In3AuO6 (P-1)

In3AuO6 was built from Sc3AuO6 (P-1; itself a constructed crystal) by replacing Sc by In.

Method
The geometry is from r2SCAN (our DFT code, 500 eV cutoff) under symmetry constraints. Single-point runs followed with the hybrid HSE06 (VASP) and RPA@r2SCAN (VASP). Values from PBEsol (our DFT code) follow a separate relaxation.

Computing times, on virtual CPUs of a shared AMD EPYC server
Method | k-points | One run
r2SCAN (our DFT code) | 8×5×4 | 84 s on 1 CPU
PBEsol (our DFT code) | 8×5×4 | 54 s on 1 CPU
r2SCAN+D3(BJ) (our DFT code) | 8×5×4 | 46 s on 1 CPU
DD-RSH-CAM (VASP) | 4×3×2 | not given
HSE06 (VASP) | 4×3×2 | not given
RPA@r2SCAN (VASP) | n/a | not given
One run is the wall time to compute the 10-atom cell from scratch, at fixed geometry with those k-points, plus any analysis of its bands, orbitals and charges, which differs between methods. One run of DD-RSH-CAM (VASP) leaves out the run for its permittivity. The RPA's time for a cell covers about twenty starts of its program, on the primitive cell and several k-meshes, which count as one run.

The RPA's numerical error is about 5 meV per atom in a crystal with a clear gap and 15 in one without, or at times three times that, so it doesn't resolve smaller differences.

Structure
{"space_group": "P-1 (No. 2)", "abc_angstrom": [3.349, 5.414, 6.964], "angles": [88.54, 78.33, 89.05], "sites": [["O", "2i", 0.1161, 0.1949, 0.2223], ["O", "2i", 0.1778, 0.6717, 0.0937], ["O", "2i", 0.4715, 0.255, 0.541], ["In", "1b", 0, 0, 0.5], ["In", "2i", 0.6169, 0.4724, 0.2373], ["Au", "1a", 0, 0, 0]]}

Au has 4 O at 2.00 Å.

Properties
Property | Method and value
Band gap (eV) | r2SCAN gives 1.66, HSE06 gives 2.60, PBEsol gives 1.05
Formation energy (eV/atom) | r2SCAN gives −1.403, PBEsol gives −1.247, RPA@r2SCAN gives −1.393
Volume per atom (Å³) | r2SCAN gives 12.36, PBEsol gives 12.35
Mean static permittivity | r2SCAN gives 13.6, PBEsol gives 14.2
Bulk modulus (GPa) | PBEsol gives 162
Harmonic-mean electron mass (m_e) | r2SCAN gives 0.234, PBEsol gives 0.208

In r2SCAN the gap is indirect; the valence edge is mainly O p; the conduction edge is mainly In s and O s. The hybrid DD-RSH-CAM in the program VASP disagrees on the band gap, giving 3.30 eV.

Stability
At 0 K, r2SCAN finds no imaginary vibration at the zone centre.